Relaxed structures from a DFT study of these cases:
- bulk polar (Pca21) HfO2; stress-free
- bulk AlB2-type ZrB2; stress-free
- a shorted capacitor of polar (Pca21) HfO2 (001) between B-ended ZrB2(0001) electrodes; 8 cation planes thick, AlB2-type ZrB2 strained to fit the film, abrupt single-domain model

They can include metastable forms, forms that only their symmetry keeps from distorting, and reference structures, such as a clean host or a free molecule. Many lattices were held, and may come from another functional. Learned potentials proposed many of the starting structures, and made any amorphous part.

A periodic stack of film and electrode (80 B, 48 Hf, 96 O and 30 Zr atoms), relaxed in r2SCAN+rVV10 with its third lattice vector free:
254
Lattice="5.2214 0 0 0 15.0354 0 1.008 -7.1733 32.9151" pbc="T T T"
Hf 2.447 2.466 0.001
Hf 2.375 7.487 0.032
Hf 2.443 12.59 0.004
Hf 5.197 14.987 0.013
Hf 4.981 9.972 0.06
O 3.515 0.911 0.731
O 3.408 5.933 0.743
O 0.701 6.522 0.652
O 3.297 10.935 0.689
O 0.779 11.553 0.72
O 0.878 1.477 0.964
O 4.033 13.529 1.049
O 4.001 3.46 1.2
O 1.391 3.947 1.16
O 3.962 8.519 1.195
O 1.353 8.954 1.185
O 1.427 13.967 1.202
Hf 2.786 -0.039 2.509
Hf 2.786 4.897 2.512
Hf 0.136 7.562 2.505
Hf 2.737 9.898 2.519
Hf 0.167 12.594 2.499
Hf 0.188 2.589 2.575
O 1.925 6.625 3.125
O 4.52 10.878 3.127
O 4.538 0.882 3.219
O 4.536 5.862 3.186
O 1.906 11.624 3.169
O 1.954 1.613 3.274
O 3.822 8.539 3.732
O 1.204 8.952 3.723
O 3.822 13.562 3.674
O 1.216 13.981 3.721
O 3.84 3.538 3.763
O 1.244 3.977 3.755
Hf 5.052 -0.09 5.034
Hf 2.422 7.583 5.031
Hf 5.032 9.916 5.023
Hf 2.428 12.61 5.009
Hf 2.443 2.597 5.083
Hf 5.036 4.913 5.058
O 0.651 6.654 5.637
O 3.272 10.881 5.639
O 0.662 11.65 5.64
O 3.289 0.861 5.692
O 0.668 1.628 5.69
O 3.26 5.859 5.652
O 1.357 8.984 6.249
O 3.979 13.549 6.237
O 1.373 -1.051 6.255
O 3.976 3.533 6.289
O 1.36 3.977 6.291
O 3.969 8.54 6.259
Hf 2.781 -0.099 7.538
Hf 2.777 9.906 7.537
Hf 5.388 12.603 7.524
Hf 5.393 2.6 7.569
Hf 2.786 4.923 7.577
Hf 5.392 7.593 7.553
O 4.583 5.836 8.114
O 1.966 6.682 8.109
O 4.546 10.875 8.146
O 4.551 0.85 8.177
O 1.945 1.631 8.166
O 1.935 11.652 8.154
O 3.847 -1.487 8.771
O 1.233 -1.052 8.777
O 3.868 3.52 8.797
O 1.245 3.973 8.807
O 3.849 8.538 8.785
O 1.252 8.992 8.775
Hf 5.036 -0.104 10.041
Hf 5.04 9.9 10.04
Hf 2.424 12.605 10.033
Hf 2.436 2.603 10.055
Hf 5.033 4.926 10.091
Hf 2.42 7.581 10.075
O 3.195 5.776 10.505
O 0.59 6.729 10.513
O 3.267 10.877 10.649
O 3.262 0.837 10.674
O 0.66 1.625 10.658
O 0.653 11.658 10.673
O 3.964 -1.492 11.301
O 1.356 -1.049 11.304
O 3.933 3.488 11.304
O 1.36 3.96 11.313
O 3.968 8.542 11.302
O 1.318 9.013 11.293
Hf 5.39 -2.429 12.539
Hf 2.778 -0.101 12.542
Hf 5.397 2.597 12.525
Hf 2.774 9.902 12.514
Hf 2.806 4.941 12.564
Hf 5.414 7.556 12.561
O 4.717 5.664 12.739
O 2.109 6.835 12.749
O 4.589 0.805 13.136
O 1.95 1.628 13.168
O 4.544 10.882 13.164
O 1.963 11.68 13.161
O 3.856 -1.491 13.843
O 1.25 -1.051 13.843
O 3.933 3.435 13.822
O 1.255 3.95 13.805
O 3.853 8.556 13.801
O 1.314 9.068 13.819
O 3.074 5.615 14.802
O 0.462 6.882 14.779
Hf 5.017 4.973 14.941
Hf 2.393 7.516 14.923
Hf 2.427 -2.484 15.016
Hf 5.039 -0.054 14.994
Hf 2.407 2.655 15.022
Hf 4.999 9.872 14.998
O 3.235 0.841 15.547
O 0.595 -3.354 15.584
O 0.653 1.656 15.639
O 3.26 10.846 15.685
O 3.872 -1.47 16.411
O 1.291 -1.033 16.41
O 3.864 3.464 16.392
O 1.306 4.018 16.357
O 3.926 8.52 16.368
O 1.18 9.076 16.404
O 4.635 5.795 16.909
O 2.026 6.757 16.912
Hf 5.363 -2.449 17.401
Hf 2.743 0.044 17.393
Hf 2.822 5.016 17.397
Hf 5.38 2.679 17.539
Hf 5.423 7.508 17.451
Hf 2.711 9.725 17.54
O 1.894 -3.446 17.874
O 4.665 0.762 17.886
O 2.076 1.918 17.893
O 4.38 10.856 18.21
B 1.988 -3.587 19.406
B 4.634 0.882 19.439
B 2.059 2.374 19.392
B 4.711 9.875 19.43
B 3.814 -3.553 19.545
B 1.143 3.96 19.526
B 2.005 8.358 19.547
B 3.763 8.378 19.483
B 4.612 3.959 19.551
B 1.102 -2.052 19.734
B 4.639 -2.051 19.718
B 3.718 -0.655 19.719
B 2.007 -0.635 19.655
B 3.801 2.465 19.728
B 2.021 5.423 19.668
B 3.735 5.431 19.677
B 1.126 6.893 19.674
B 4.633 6.899 19.673
B 1.179 9.841 19.681
B 1.163 0.838 19.819
Zr 5.537 2.411 21.349
Zr 2.913 9.919 21.331
Zr 5.518 -3.635 21.381
Zr 2.864 -2.129 21.417
Zr 5.475 -0.604 21.449
Zr 2.918 0.914 21.368
Zr 2.899 3.911 21.408
Zr 5.497 5.391 21.409
Zr 2.887 6.933 21.411
Zr 5.503 8.399 21.445
B 2.025 -3.627 23.221
B 3.763 -3.623 23.22
B 1.149 -2.119 23.233
B 4.628 -2.118 23.238
B 2.022 -0.607 23.233
B 3.757 -0.607 23.237
B 1.158 0.902 23.236
B 4.636 0.905 23.227
B 2.028 2.397 23.225
B 3.77 2.403 23.229
B 1.156 3.901 23.232
B 4.639 3.897 23.227
B 2.024 5.404 23.231
B 3.763 5.407 23.228
B 1.153 6.911 23.235
B 4.632 6.911 23.24
B 2.027 8.42 23.223
B 3.762 8.418 23.232
B 1.157 9.915 23.23
B 4.636 9.917 23.225
Zr 5.504 -3.621 25.049
Zr 2.89 -2.116 25.04
Zr 5.501 -0.612 25.042
Zr 2.898 0.901 25.046
Zr 2.896 3.911 25.043
Zr 5.507 5.413 25.047
Zr 2.892 6.912 25.049
Zr 2.891 -5.12 25.053
Zr 5.512 2.4 25.054
Zr 5.5 8.414 25.05
B 1.158 0.893 26.849
B 1.14 -5.12 26.875
B 4.623 -5.121 26.865
B 2.017 -3.619 26.865
B 3.757 -3.617 26.866
B 1.153 -2.111 26.855
B 4.634 -2.112 26.857
B 2.024 -0.612 26.855
B 3.768 -0.611 26.852
B 4.64 0.895 26.853
B 2.034 2.407 26.856
B 3.769 2.41 26.852
B 1.164 3.91 26.861
B 4.639 3.909 26.866
B 2.03 5.407 26.873
B 3.767 5.41 26.878
B 1.149 6.914 26.877
B 4.633 6.915 26.87
B 2.013 8.414 26.881
B 3.759 8.415 26.886
Zr 2.912 0.892 28.635
Zr 5.521 2.407 28.639
Zr 2.87 -5.118 28.683
Zr 5.488 -3.615 28.686
Zr 2.895 -2.113 28.663
Zr 5.51 -0.605 28.684
Zr 2.905 3.908 28.716
Zr 5.507 5.409 28.689
Zr 2.895 6.914 28.693
Zr 5.473 8.418 28.705
B 4.583 -5.115 30.413
B 1.134 -2.057 30.438
B 2.072 -0.648 30.4
B 3.762 -3.642 30.519
B 1.979 -3.525 30.526
B 3.728 -0.583 30.474
B 1.177 0.826 30.452
B 4.65 0.885 30.495
B 2.045 2.392 30.515
B 3.798 2.456 30.49
B 1.126 3.852 30.483
B 4.69 3.946 30.457
B 3.807 5.403 30.496
B 4.594 6.874 30.517
B 1.959 -6.58 30.572
B 3.768 -6.641 30.606
B 1.041 -5.073 30.644
B 4.636 -2.05 30.631
B 2.05 5.322 30.609
B 1.109 6.916 30.574
O 1.715 1.44 31.702
O 4.326 1.776 31.721
O 2.846 -6.569 31.799
O 1.59 -4.225 31.821
O 4.124 -2.908 31.819
O 1.608 6.123 31.788
Hf 6.033 -2.34 32.89
